Relaxed crystal structures

CaU2O6 (P-3m1), relaxed in r2SCAN:
{"group": "P-3m1", "cell": {"a": 3.907, "c": 8.903}, "sites": [["Ca", "1a", 0, 0, 0], ["U", "2d", "1/3", "2/3", 0.3299], ["O", "2c", 0, 0, 0.2782], ["O", "2d", "1/3", "2/3", 0.1074], ["O", "2d", "1/3", "2/3", 0.5773]]}

Bi2O2(SO4) (C2/c), relaxed in r2SCAN:
{"group": "C2/c", "cell": {"a": 14.227, "b": 4.229, "c": 8.191, "beta": 106.66}, "sites": [["Bi", "8f", 0.1678, -0.0115, 0.0833], ["S", "4e", 0, 0.4499, 0.25], ["O", "8f", 0.0084, 0.246, 0.4006], ["O", "8f", 0.09, 0.3561, 0.7826], ["O", "8f", 0.248, 0.4735, 0.622]]}

MgZn4O5 (Cmc21), relaxed in r2SCAN:
{"group": "Cmc2_1", "cell": {"a": 16.203, "b": 5.613, "c": 5.194}, "sites": [["Mg", "4a", 0, 0.3322, 0], ["Zn", "8b", 0.2001, 0.3316, -0.0037], ["Zn", "8b", 0.3999, 0.3336, -0.0019], ["O", "4a", 0, 0.3357, 0.3798], ["O", "8b", 0.1998, 0.3343, 0.378], ["O", "8b", 0.4004, 0.3332, 0.3798]]}
